Relaxed point defects in SrPdO3 (Pnma)

Each is one defect in a periodic cell, named by the atoms that it adds and removes. Nearby atoms may have rearranged, and its site needn't be the most stable one. Unless it was free, the lattice is the bulk crystal's, which may come from another functional.

One O vacancy (O47Pd16Sr16, charge +2), loosely relaxed in r2SCAN:
79
Lattice="0 0 11.1776 -5.5959 -7.9067 5.5888 5.5959 -7.9067 5.5888" pbc="T T T"
Pd 2.759 -3.943 2.797
Sr -0.218 -1.974 2.807
O 1.165 -3.621 3.974
O -1.686 -3.72 4.48
O -0.051 -5.949 5.157
Pd -0.008 -7.917 5.6
Sr -2.59 -5.97 5.615
Sr 3.033 -5.933 5.616
Pd -0.003 -3.958 5.564
O -0.015 -1.964 5.987
O -3.95 -7.643 6.717
O 1.676 -4.247 6.718
O 1.638 -7.578 6.759
O 4.424 -7.652 7.201
O -1.16 -7.574 7.242
O -0.985 -4.192 7.274
O -2.768 -9.879 7.944
O 2.89 -9.882 8.04
Pd -2.672 -3.976 8.243
Pd -2.802 -7.895 8.386
Pd 2.795 -7.896 8.383
Sr 0.299 -5.958 8.356
Sr -0.228 -1.936 8.423
Sr -0.246 -9.853 8.454
O -2.899 -5.909 8.767
O 2.814 -5.914 8.8
O 1.156 -11.547 9.525
O -4.459 -8.2 9.526
O 1.152 -8.185 9.527
O 1.154 -3.63 9.532
O -1.631 -11.518 10.013
O -1.659 -8.202 10.029
O 3.94 -8.143 10.041
O -1.714 -3.7 9.999
O -0.073 -13.836 10.745
O -0.06 -5.928 10.752
Sr -3.054 -9.87 11.143
Sr 2.571 -9.835 11.103
Pd 0.002 -11.862 11.153
Pd -0.007 -7.902 11.167
Sr -2.555 -5.951 11.219
Sr 3.013 -5.962 11.219
Pd -0.024 -3.951 11.152
O 0.09 -9.884 11.552
O -0.028 -1.975 11.56
O -3.955 -7.592 12.336
O 1.62 -7.582 12.335
O 1.654 -4.206 12.287
O 1.5 -12.263 12.484
O -1.112 -12.113 12.85
O -1.125 -7.656 12.84
O 4.434 -7.604 12.82
O -1.157 -4.251 12.816
O -2.75 -9.882 13.545
O 2.6 -9.922 13.6
Sr 0.146 -13.934 13.92
Sr 0.202 -5.937 13.92
Pd -2.792 -11.854 13.966
Sr -0.207 -9.849 13.951
Pd -2.785 -7.915 13.962
Pd 2.783 -7.907 13.966
Pd -2.803 -3.967 13.969
O -2.823 -5.941 14.374
O 2.675 -5.94 14.401
O -4.428 -8.209 15.117
O 1.217 -8.316 15.208
O -1.453 -11.461 15.488
O -1.64 -8.22 15.623
O 3.984 -8.228 15.556
O 0.022 -13.782 16.376
Sr -3.071 -9.886 16.679
Pd -0.001 -15.796 16.758
Sr 2.69 -9.809 16.829
Pd -0.109 -11.852 16.922
O 0.18 -9.892 17.18
O 1.654 -12.084 17.88
O -1.208 -12.253 18.501
Sr 0.277 -13.887 19.534
Pd 0.001 -15.808 22.33

One O vacancy (O47Pd16Sr16, charge +1, atomic moments summing to 0.9 μB), loosely relaxed in r2SCAN:
79
Lattice="0 0 11.1776 -5.5959 -7.9067 5.5888 5.5959 -7.9067 5.5888" pbc="T T T"
Pd 2.767 -3.968 2.826
Sr -0.212 -1.978 2.812
O 1.118 -3.649 3.981
O -1.714 -3.713 4.494
O -0.065 -5.94 5.161
Pd 0.003 -7.914 5.596
Sr -2.58 -5.97 5.616
Sr 3.044 -5.923 5.634
Pd -0.032 -3.944 5.563
O -0.023 -1.956 5.999
O -3.947 -7.64 6.721
O 1.655 -4.24 6.712
O 1.644 -7.574 6.753
O -1.155 -7.582 7.245
O 4.423 -7.638 7.195
O -1.009 -4.222 7.276
O -2.797 -9.884 7.974
O 2.904 -9.879 8.031
Sr 0.305 -5.956 8.345
Pd -2.687 -3.979 8.275
Sr -0.271 -9.872 8.43
Pd -2.8 -7.9 8.392
Pd 2.796 -7.896 8.386
Sr -0.243 -1.948 8.426
O -2.905 -5.911 8.786
O 2.809 -5.913 8.801
O 1.15 -11.539 9.514
O -4.459 -8.206 9.528
O 1.146 -8.203 9.519
O 1.152 -3.63 9.526
O -1.64 -11.532 10.036
O -1.661 -8.212 10.04
O 3.943 -8.153 10.039
O -1.715 -3.689 10.019
O -0.056 -13.837 10.726
O -0.063 -5.929 10.743
Sr -3.078 -9.879 11.134
Sr 2.564 -9.833 11.105
Pd 0.01 -11.861 11.158
Pd -0.001 -7.901 11.168
Sr -2.55 -5.951 11.226
Sr 3.052 -5.918 11.219
Pd -0.016 -3.953 11.159
O 0.086 -9.884 11.572
O -0.007 -1.977 11.567
O -3.952 -7.592 12.333
O 1.635 -7.565 12.324
O 1.645 -4.228 12.304
O 1.526 -12.277 12.458
O -1.112 -12.135 12.844
O -1.116 -7.653 12.848
O 4.436 -7.577 12.816
O -1.141 -4.252 12.832
O -2.735 -9.88 13.529
O 2.628 -9.916 13.582
Sr 0.164 -13.934 13.916
Sr 0.219 -5.937 13.931
Pd -2.79 -11.848 13.956
Sr -0.222 -9.866 13.976
Pd -2.787 -7.914 13.964
Pd 2.79 -7.908 13.963
Pd -2.797 -3.961 13.967
O -2.838 -5.939 14.377
O 2.69 -5.948 14.42
O -4.434 -8.22 15.108
O 1.21 -8.311 15.191
O -1.511 -11.462 15.509
O -1.64 -8.227 15.624
O 3.978 -8.234 15.566
O 0.045 -13.788 16.348
Sr -3.049 -9.905 16.709
Pd -5.59 -7.903 16.736
Pd 0.001 -15.792 16.76
Pd -0.02 -11.843 16.819
Sr 2.662 -9.814 16.83
O 0.161 -9.882 17.189
O 1.689 -12.1 17.87
O -1.247 -12.185 18.467
Sr 0.267 -13.833 19.496

One Sr vacancy (O48Pd16Sr15, charge -2), loosely relaxed in r2SCAN:
79
Lattice="0 0 11.1776 -5.5959 -7.9067 5.5888 5.5959 -7.9067 5.5888" pbc="T T T"
Pd -2.799 -3.958 2.802
Sr -0.229 -1.927 2.854
O 1.121 -3.676 3.904
O -1.642 -3.585 4.428
O -0.152 -5.933 5.173
Pd -0.009 -3.948 5.576
Sr -2.616 -5.931 5.696
Sr 3.143 -5.931 5.712
O 0.052 -1.961 5.997
O -3.871 -7.799 6.648
O 1.658 -7.6 6.705
O 1.657 -4.264 6.704
O -1.164 -7.663 7.215
O -1.165 -4.201 7.214
O 4.514 -7.546 7.306
O -2.769 -9.911 7.951
O 2.868 -9.88 7.97
Sr 0.165 -5.931 8.3
Sr -0.276 -9.893 8.418
Pd -2.873 -7.888 8.368
Pd 2.825 -7.882 8.369
Sr -0.277 -1.971 8.418
O -2.589 -5.933 8.68
O 2.588 -5.931 8.772
O 1.14 -11.558 9.532
O 1.152 -8.238 9.533
O 1.151 -3.629 9.531
O -4.306 -8.359 9.673
O -1.639 -11.569 10.028
O -1.637 -8.236 10.001
O 3.939 -8.189 10.032
O -1.637 -3.627 10
O -0.096 -5.93 10.714
O 0.06 -13.837 10.768
Sr 2.532 -9.84 11.119
Sr -2.624 -5.933 11.127
Pd 0.003 -15.794 11.23
Pd 0.001 -11.879 11.23
Sr -3.01 -9.908 11.161
Pd -0.017 -7.895 11.172
Sr 3.089 -5.934 11.153
Pd -0.019 -3.965 11.172
O 0.002 -9.873 11.619
O 0.003 -1.988 11.618
O 1.725 -11.968 12.237
O -3.96 -7.56 12.346
O 1.637 -7.54 12.322
O 1.638 -4.325 12.321
O -1.166 -7.561 12.815
O 4.441 -7.57 12.801
O -1.162 -4.296 12.818
O -1.081 -12.224 12.895
O 2.827 -9.86 13.54
O -2.726 -9.89 13.559
Sr 0.248 -5.932 13.94
Pd -2.771 -11.888 13.956
Pd 2.721 -11.885 13.959
Sr -0.227 -9.938 14.032
Pd -2.798 -7.905 13.981
Pd 2.789 -7.888 13.969
Pd 2.788 -3.976 13.969
O -2.846 -5.932 14.448
O 2.777 -5.932 14.46
O -4.457 -8.214 15.119
O 1.12 -8.187 15.08
O 1.288 -11.412 15.262
O -1.656 -11.583 15.62
O -1.641 -8.28 15.606
O 3.959 -8.203 15.617
O 0.047 -13.84 16.204
Pd 0.006 -15.774 16.721
Pd 0.006 -11.906 16.721
Sr -3.066 -9.929 16.707
Sr 2.587 -9.864 16.75
Pd -0.008 -7.917 16.754
O 0.055 -9.904 17.175
O 1.637 -12.213 17.935
O -1.152 -12.195 18.391
Sr 0.249 -13.838 19.531

One Sr vacancy (O48Pd16Sr15, charge -1, atomic moments summing to 0.9 μB), loosely relaxed in r2SCAN:
79
Lattice="0 0 11.1776 -5.5959 -7.9067 5.5888 5.5959 -7.9067 5.5888" pbc="T T T"
Pd -2.8 -3.957 2.803
Sr -0.22 -1.931 2.851
O 1.124 -3.682 3.91
O -1.639 -3.586 4.424
O -0.156 -5.932 5.188
Pd -0.011 -3.946 5.577
Sr -2.626 -5.932 5.69
Sr 3.135 -5.933 5.706
O 0.053 -1.957 5.987
O -3.871 -7.808 6.651
O 1.658 -7.606 6.705
O 1.658 -4.258 6.705
O -1.163 -7.671 7.218
O -1.165 -4.193 7.217
O 4.515 -7.549 7.306
O -2.779 -9.909 7.954
O 2.873 -9.878 7.975
Sr 0.164 -5.932 8.301
Sr -0.272 -9.894 8.417
Pd -2.873 -7.884 8.371
Pd 2.826 -7.88 8.369
Sr -0.274 -1.969 8.417
O -2.606 -5.932 8.686
O 2.587 -5.932 8.763
O 1.14 -11.561 9.536
O 1.155 -8.235 9.53
O 1.154 -3.635 9.528
O -4.3 -8.359 9.675
O -1.636 -11.577 10.028
O -1.633 -8.233 9.996
O 3.938 -8.178 10.031
O -1.633 -3.629 9.993
O -0.084 -5.931 10.718
O 0.06 -13.838 10.776
Sr 2.537 -9.838 11.117
Sr -2.613 -5.933 11.142
Pd 0.006 -15.793 11.232
Pd 0.003 -11.882 11.232
Sr -3 -9.906 11.162
Pd -0.015 -7.897 11.17
Sr 3.071 -5.934 11.153
Pd -0.017 -3.965 11.17
O 0 -9.875 11.61
O 0 -1.987 11.61
O 1.724 -11.961 12.239
O -3.963 -7.563 12.347
O 1.632 -7.543 12.329
O 1.633 -4.322 12.327
O -1.171 -7.561 12.808
O 4.44 -7.577 12.798
O -1.166 -4.297 12.811
O -1.078 -12.217 12.897
O 2.818 -9.861 13.543
O -2.722 -9.892 13.566
Sr 0.243 -5.932 13.942
Pd -2.77 -11.891 13.956
Pd 2.721 -11.888 13.961
Sr -0.218 -9.932 14.029
Pd -2.799 -7.905 13.981
Pd 2.789 -7.889 13.968
Pd 2.789 -3.974 13.967
O -2.849 -5.932 14.443
O 2.784 -5.931 14.452
O -4.455 -8.212 15.123
O 1.124 -8.18 15.087
O 1.294 -11.412 15.265
O -1.657 -11.592 15.62
O -1.638 -8.281 15.602
O 3.962 -8.196 15.617
O 0.023 -13.84 16.213
Pd 0.006 -15.772 16.717
Pd 0.006 -11.908 16.718
Sr -3.061 -9.93 16.705
Sr 2.597 -9.865 16.751
Pd -0.01 -7.918 16.754
O 0.056 -9.907 17.165
O 1.634 -12.21 17.936
O -1.153 -12.187 18.389
Sr 0.24 -13.84 19.531

One Pd vacancy (O48Pd15Sr16, charge -4), loosely relaxed in r2SCAN:
79
Lattice="0 0 11.1776 -5.5959 -7.9067 5.5888 5.5959 -7.9067 5.5888" pbc="T T T"
Sr -0.177 -1.896 2.57
O 1.123 -3.597 3.915
O -1.54 -3.452 4.317
O -0.274 -5.927 5.174
Sr -2.815 -6.148 5.648
Pd -0.037 -3.95 5.587
Pd 0.001 -0.001 5.587
Sr 3.26 -6.016 5.664
O 0.015 -1.978 6.112
O 1.638 -7.539 6.721
O 1.678 -4.316 6.687
O -4.01 -7.838 6.946
O 4.252 -7.77 7.19
O -1.192 -4.339 7.208
O -1.108 -7.688 7.288
O -2.71 -9.913 7.918
O 2.8 -9.896 7.94
Sr 0.268 -5.943 8.294
Sr -0.22 -9.91 8.404
Pd -2.766 -7.948 8.41
Pd 2.773 -7.912 8.411
Pd -2.798 -3.954 8.382
Pd 2.799 -3.954 8.383
Sr -0.201 -1.786 8.602
O -2.95 -5.953 8.769
O 2.749 -5.931 8.83
O 1.101 -8.265 9.546
O 1.114 -3.664 9.477
O 1.19 -11.503 9.583
O -4.439 -8.299 9.559
O -1.607 -11.546 10.025
O -1.641 -8.274 10.097
O 3.907 -8.152 10.064
O -1.725 -3.733 10.066
O -0.103 -5.992 10.658
O 0.123 -13.722 11.042
Sr -3.079 -9.921 11.12
Pd -0.04 -4.009 11.137
Pd 0.04 -11.808 11.216
Sr 2.565 -9.847 11.161
Pd 0.003 -7.909 11.178
Sr -2.564 -5.968 11.192
Sr 3.081 -5.895 11.233
O -0.121 -2.094 11.312
O 0.104 -9.825 11.695
O 1.726 -12.081 12.287
O -3.905 -7.664 12.289
O 1.645 -7.543 12.258
O 1.607 -4.272 12.328
O -1.099 -7.551 12.807
O 4.442 -7.518 12.793
O -1.189 -4.313 12.771
O -1.113 -12.152 12.876
O -2.747 -9.884 13.523
O 2.951 -9.862 13.585
Sr 0.202 -14.028 13.753
Pd -2.771 -7.903 13.943
Pd 2.771 -7.867 13.946
Sr 0.221 -5.905 13.949
Pd -2.797 -3.954 13.971
Pd 2.798 -3.954 13.971
Sr -0.267 -9.874 14.059
O -2.799 -5.92 14.413
O 2.712 -5.901 14.435
O 1.191 -11.479 15.145
O 1.111 -8.129 15.064
O -4.25 -8.046 15.164
O 4.014 -7.977 15.409
O -1.636 -8.276 15.632
O -1.677 -11.499 15.667
O -0.014 -13.838 16.242
Sr -3.258 -9.8 16.69
Sr 2.817 -9.666 16.705
Pd 0.038 -11.866 16.767
Pd 0.002 -7.908 16.765
O 0.276 -9.889 17.18
O 1.541 -12.364 18.037
O -1.121 -12.218 18.439
Sr 0.179 -13.92 19.784

One interstitial Sr atom (O48Pd16Sr17, charge +2), loosely relaxed in r2SCAN:
81
Lattice="0 0 11.1776 -5.5959 -7.9067 5.5888 5.5959 -7.9067 5.5888" pbc="T T T"
Sr -0.224 -1.983 2.829
O 1.157 -3.662 3.97
O -1.656 -3.554 4.467
O -0.21 -5.898 5.253
Pd -5.56 -7.891 5.631
Pd 0.003 -7.876 5.578
Sr -2.665 -5.889 5.615
Sr 3.134 -5.934 5.629
Pd 0.091 -3.961 5.629
O 0.355 -1.985 6.116
O 1.697 -7.573 6.657
O 1.693 -4.365 6.76
O -4.024 -7.481 6.851
O -1.223 -7.566 7.173
O 4.497 -7.683 7.28
O -1.04 -4.012 7.385
O 2.625 -9.889 7.93
O -2.876 -9.888 7.969
Sr -0.426 -9.887 8.267
Pd 2.787 -7.88 8.31
Sr 0.228 -5.883 8.297
Pd -2.809 -7.901 8.385
Pd -2.798 -4.01 8.469
Sr -0.02 -1.981 8.743
O -2.804 -5.967 8.827
O 2.881 -5.938 8.781
O 0.984 -11.779 9.326
O 0.986 -7.995 9.328
O -4.435 -8.218 9.563
O 1.314 -3.69 9.65
O -1.651 -11.61 10.012
O -1.65 -8.166 10.012
O 3.941 -8.315 10.057
O -1.615 -3.696 10.081
Sr 1.906 -9.888 10.249
O 0.077 -13.857 10.756
O 0.077 -5.92 10.759
Pd -0.008 -11.901 11.153
Sr -2.895 -9.887 11.153
Pd -5.502 -7.913 11.219
Pd -0.008 -7.875 11.154
Sr 2.935 -5.986 11.202
Sr -2.464 -5.936 11.219
Pd 0.036 -3.98 11.221
O -0.211 -9.888 11.471
O 0.139 -1.982 11.577
Sr 3.648 -9.889 12.074
O 1.755 -11.796 12.242
O 1.755 -7.984 12.244
O -3.9 -7.512 12.349
O 1.582 -4.383 12.431
O -1.086 -12.21 12.812
O -1.09 -7.563 12.81
O -1.099 -4.194 12.868
O 4.56 -7.864 12.976
O -2.708 -9.889 13.574
Sr -0.096 -9.886 13.944
Pd -2.808 -3.99 13.899
Sr 0.183 -13.895 14.04
Pd -2.724 -11.877 13.96
Pd -2.724 -7.9 13.964
Sr 0.194 -5.884 14.032
Pd 2.787 -3.967 13.974
O 2.558 -9.888 14.125
Pd 2.801 -7.861 14.057
O -2.733 -5.933 14.373
O 2.811 -5.904 14.41
O 1.075 -11.765 15.07
O 1.078 -8.006 15.069
O -4.264 -8.193 15.259
O -1.621 -11.591 15.619
O -1.601 -8.218 15.602
O 3.982 -8.172 15.669
O -0.206 -13.88 16.44
Sr -2.939 -9.893 16.732
Sr 2.542 -9.887 16.69
Pd 0.005 -11.897 16.756
O 0.045 -9.888 17.105
O 1.701 -12.198 17.833
O -1.217 -12.204 18.353
Sr 0.224 -13.891 19.47

One interstitial Pd atom (O48Pd17Sr16, charge +4), loosely relaxed in r2SCAN:
81
Lattice="0 0 11.1776 -5.5959 -7.9067 5.5888 5.5959 -7.9067 5.5888" pbc="T T T"
Sr -0.105 -1.979 2.793
O 1.195 -3.605 3.999
O -1.55 -3.637 4.384
O 0.156 -5.941 5.169
Sr -2.296 -5.942 5.475
Pd 0.041 -7.908 5.601
Sr 2.977 -5.939 5.562
Pd 0.04 -3.972 5.601
Pd 0.006 -0.088 5.709
O 0.087 -2.043 6.047
O -3.89 -7.582 6.515
O 1.709 -7.638 6.765
O 1.706 -4.246 6.767
O -1.214 -7.545 7.204
O 4.737 -7.446 7.156
O -1.212 -4.333 7.205
O -2.867 -9.847 7.953
O 3.064 -9.843 7.991
Sr 0.264 -5.94 8.301
Pd -2.802 -11.816 8.405
Sr -0.34 -9.765 8.402
Pd -2.879 -7.895 8.365
Pd 2.787 -7.903 8.427
Pd 2.787 -3.974 8.427
Sr -0.341 -2.112 8.402
O -3.453 -5.939 8.525
O 2.647 -5.938 8.902
O 1.186 -11.353 9.395
O 1.15 -8.222 9.485
O -4.561 -8.058 9.524
O 1.154 -3.648 9.49
O -1.737 -8.129 9.989
O -1.736 -3.749 9.985
O -1.707 -11.576 10.066
O 3.895 -7.958 10.164
O -0.069 -13.846 10.69
O -0.055 -5.939 10.725
Pd 0.046 -11.756 10.952
Pd 0.045 -0.121 10.95
Sr 2.638 -9.845 11.073
Pd -0.007 -7.892 11.145
Sr -2.662 -5.939 11.126
Pd -0.006 -3.986 11.144
Sr -3.022 -9.862 11.174
O 0.048 -9.865 11.544
Sr 2.916 -5.936 11.456
O 0.03 -2.012 11.541
O 1.707 -12.207 12.102
O -3.886 -7.712 12.299
O 1.553 -7.648 12.387
O 1.554 -4.221 12.387
Pd 0.659 -13.847 12.51
O -0.853 -12.338 12.746
O -1.215 -7.506 12.709
O -1.21 -4.368 12.713
O 4.502 -7.824 12.965
O 2.729 -9.939 13.538
O -2.533 -9.942 13.575
Pd -2.754 -7.953 13.927
Sr 0.222 -5.938 13.928
Pd -2.755 -3.927 13.928
Pd 2.717 -11.89 13.952
Sr -0.107 -9.902 13.974
Pd 2.793 -7.968 13.99
O -2.89 -5.939 14.325
O 2.756 -5.939 14.307
Sr -0.51 -13.844 14.812
O -4.403 -8.44 14.992
O 1.036 -11.727 15.113
O 1.199 -8.28 15.178
O -1.55 -8.244 15.562
O 3.89 -8.203 15.651
O -1.699 -11.823 15.752
Sr -2.961 -9.939 16.666
Sr 2.58 -9.92 16.765
Pd 0.009 -11.789 16.888
O -0.124 -13.845 17.038
O 0.089 -9.836 17.225
O 1.714 -12.069 17.884
O -1.095 -11.963 18.553
Sr 0.256 -13.845 19.44

O in place of one Sr atom (O49Pd16Sr15, charge -2), loosely relaxed in r2SCAN:
80
Lattice="0 0 11.1776 -5.5959 -7.9067 5.5888 5.5959 -7.9067 5.5888" pbc="T T T"
Pd -2.779 -3.962 2.805
Sr -0.22 -1.948 2.866
O 1.134 -3.695 3.914
O -1.621 -3.602 4.436
O -0.078 -5.938 5.198
Pd 0.005 -7.925 5.607
Sr 3.024 -5.968 5.581
Pd 0.013 -3.954 5.607
Sr -2.576 -5.953 5.688
O 0.067 -1.964 6.009
O -3.882 -7.776 6.661
O 1.666 -7.614 6.739
O 1.699 -4.237 6.73
O -1.161 -7.678 7.23
O -1.141 -4.208 7.237
O 4.449 -7.429 7.26
O -2.793 -9.901 7.963
O 2.886 -9.878 7.994
Sr 0.149 -5.957 8.333
Sr -0.288 -9.885 8.426
Pd -2.879 -7.879 8.38
Pd 2.823 -7.87 8.407
Sr -0.292 -1.959 8.422
Pd 2.778 -3.996 8.459
O -2.597 -5.933 8.708
O 2.534 -5.937 8.848
O 1.145 -11.535 9.518
O 1.14 -3.598 9.54
O 1.142 -8.271 9.561
O -4.323 -8.352 9.657
O -1.637 -8.234 10.004
O 3.963 -8.198 10.034
O -1.636 -3.625 9.99
O -1.656 -11.617 10.055
O 0.051 -13.847 10.731
O -0.074 -5.939 10.744
Sr 2.536 -9.842 11.105
Sr -2.591 -5.948 11.15
Pd 0.009 -15.78 11.231
Pd 0.068 -11.905 11.178
Sr -3.005 -9.895 11.168
Pd -0.011 -7.922 11.188
Sr 3.099 -5.94 11.209
Pd -0.02 -3.966 11.183
O -0.065 -9.906 11.623
O -0.049 -1.979 11.625
O 1.77 -11.981 12.206
O -3.942 -7.581 12.338
O 1.649 -7.574 12.318
O 1.648 -4.293 12.312
O -1.142 -7.575 12.836
O 4.456 -7.597 12.811
O -1.16 -4.303 12.819
O -1.124 -12.418 12.858
O -0.454 -13.386 13.522
O 2.795 -9.871 13.537
O -2.675 -9.91 13.578
Sr 0.245 -5.931 13.942
Pd 2.727 -11.892 13.962
Pd -2.786 -7.924 13.979
Pd 2.797 -7.904 13.962
Pd 2.798 -3.962 13.966
Sr -0.202 -9.858 14.058
O -2.824 -5.94 14.442
O 2.775 -5.934 14.383
O -4.433 -8.244 15.117
O 1.138 -8.144 15.1
O 1.267 -11.411 15.234
O -1.616 -11.519 15.618
O -1.636 -8.259 15.63
O 3.95 -8.196 15.618
O 0.049 -13.839 16.225
Pd 0.017 -15.776 16.727
Pd 0.022 -11.904 16.738
Sr -3.081 -9.904 16.713
Sr 2.603 -9.877 16.77
O 0.09 -9.906 17.196
O 1.654 -12.223 17.93
O -1.132 -12.188 18.406
Sr 0.277 -13.858 19.514

O in place of one Sr atom (O49Pd16Sr15, charge -1, atomic moments summing to 0.9 μB), loosely relaxed in r2SCAN:
80
Lattice="0 0 11.1776 -5.5959 -7.9067 5.5888 5.5959 -7.9067 5.5888" pbc="T T T"
Pd -2.779 -3.964 2.808
Sr -0.204 -1.926 2.863
O 1.13 -3.699 3.911
O -1.62 -3.612 4.436
O -0.056 -5.938 5.205
Pd 0.005 -7.927 5.606
Sr 3.018 -5.977 5.588
Pd 0.017 -3.953 5.603
Sr -2.546 -5.955 5.695
O 0.061 -1.966 5.999
O -3.884 -7.758 6.653
O 1.655 -7.622 6.744
O 1.708 -4.23 6.726
O -1.17 -7.69 7.221
O -1.14 -4.199 7.232
O 4.457 -7.494 7.267
O -2.817 -9.899 7.972
O 2.909 -9.876 7.985
Sr 0.134 -5.961 8.326
Sr -0.301 -9.887 8.413
Pd -2.882 -7.876 8.376
Pd 2.812 -7.883 8.403
Sr -0.299 -1.959 8.408
Pd 2.76 -4 8.467
O -2.589 -5.932 8.694
O 2.515 -5.942 8.863
O 1.13 -11.539 9.51
O 1.154 -8.277 9.544
O 1.133 -3.605 9.522
O -4.313 -8.339 9.669
O -1.627 -8.24 9.99
O 3.955 -8.187 10.037
O -1.633 -3.622 9.982
O -1.657 -11.613 10.059
O -0.025 -13.85 10.714
O -0.103 -5.943 10.74
Sr 2.558 -9.843 11.118
Sr -2.627 -5.952 11.129
Pd 0.005 -15.789 11.219
Pd 0.08 -11.905 11.157
Sr -3.005 -9.888 11.171
Pd -0.009 -7.919 11.182
Sr 3.112 -5.941 11.22
Pd -0.021 -3.972 11.181
O -0.039 -9.912 11.625
O -0.026 -1.983 11.625
O 1.785 -11.995 12.186
O -3.947 -7.591 12.35
O 1.643 -7.57 12.319
O 1.641 -4.3 12.314
O -1.15 -7.596 12.834
O 4.449 -7.603 12.8
O -1.171 -4.313 12.811
O -1.032 -12.318 12.939
O 2.777 -9.872 13.543
O -0.4 -13.312 13.557
O -2.664 -9.918 13.585
Sr 0.247 -5.934 13.947
Pd 2.73 -11.893 13.959
Pd -2.789 -7.921 13.987
Pd 2.797 -7.904 13.959
Pd 2.792 -3.962 13.971
Sr -0.187 -9.849 14.067
O -2.837 -5.939 14.448
O 2.788 -5.934 14.384
O -4.455 -8.239 15.126
O 1.145 -8.129 15.104
O 1.264 -11.425 15.232
O -1.635 -11.533 15.631
O -1.635 -8.251 15.627
O 3.952 -8.21 15.611
O 0.069 -13.842 16.233
Pd 0.015 -15.779 16.725
Pd 0.016 -11.906 16.74
Sr -3.065 -9.9 16.727
Sr 2.598 -9.88 16.765
O 0.08 -9.908 17.186
O 1.65 -12.217 17.935
O -1.139 -12.181 18.405
Sr 0.26 -13.86 19.504

O in place of one Sr atom (O49Pd16Sr15, charge +1, atomic moments summing to 0.9 μB), loosely relaxed in r2SCAN:
80
Lattice="0 0 11.1776 -5.5959 -7.9067 5.5888 5.5959 -7.9067 5.5888" pbc="T T T"
Pd -2.781 -3.94 2.805
Sr -0.154 -2.021 2.898
O 1.144 -3.843 3.923
O -1.632 -3.658 4.457
O -0.012 -5.937 5.227
Sr 2.824 -5.938 5.409
Pd 0.015 -7.92 5.622
Pd -5.536 -7.829 5.56
Sr -2.527 -5.937 5.648
Pd 0.017 -3.954 5.622
O 0.103 -1.966 5.975
O -3.86 -7.733 6.628
O 1.686 -7.655 6.76
O 1.687 -4.218 6.759
O -1.164 -7.689 7.227
O 4.403 -7.129 7.241
O -1.163 -4.184 7.227
O -2.889 -9.876 7.978
O 2.976 -9.824 8.02
Sr -0.31 -9.897 8.393
Pd -2.882 -7.866 8.378
Sr 0.072 -5.937 8.367
Sr -0.313 -1.977 8.395
Pd 2.75 -7.825 8.49
Pd 2.75 -4.051 8.49
O -2.651 -5.939 8.736
O 2.434 -5.938 8.98
O 1.137 -11.496 9.534
O 1.148 -8.32 9.544
O 1.148 -3.554 9.545
O -4.307 -8.339 9.668
O -1.658 -11.616 10.03
O -1.624 -8.249 9.969
O 3.985 -8.236 10.015
O -1.623 -3.627 9.968
O -0.037 -13.844 10.63
O -0.112 -5.938 10.788
Pd 0.061 -11.951 11.147
Sr 2.55 -9.884 11.125
Sr -2.966 -9.891 11.201
Pd -0.02 -7.939 11.184
Sr -2.61 -5.94 11.181
Pd -0.02 -3.937 11.185
Sr 3.085 -5.938 11.318
O -0.092 -9.953 11.629
O -0.093 -1.921 11.627
O 1.736 -12.046 12.216
O -3.957 -7.591 12.349
O 1.627 -7.62 12.315
O 1.628 -4.255 12.316
O -1.197 -12.651 12.827
O 4.465 -7.684 12.801
O -1.161 -7.619 12.824
O -1.152 -4.244 12.832
O -0.599 -13.845 13.389
O -2.619 -9.958 13.609
O 2.706 -9.905 13.568
Pd 2.796 -7.94 13.946
Sr 0.235 -5.937 13.912
Pd 2.714 -11.918 13.966
Pd -2.784 -7.936 13.981
Sr -0.154 -9.854 14.078
O 2.923 -5.937 14.209
O -2.851 -5.938 14.403
O -4.457 -8.288 15.125
O 1.141 -8.027 15.099
O 1.288 -11.444 15.256
O -1.609 -11.545 15.602
O -1.632 -8.219 15.631
O 3.937 -8.166 15.619
O -0.019 -13.845 16.26
Pd 0.012 -15.784 16.721
Pd 0.012 -11.906 16.721
Sr -3.046 -9.898 16.713
Sr 2.631 -9.891 16.789
O 0.105 -9.908 17.149
O 1.642 -12.191 17.937
O -1.128 -12.093 18.39
Sr 0.239 -13.843 19.441
Pd -2.797 -11.839 19.534
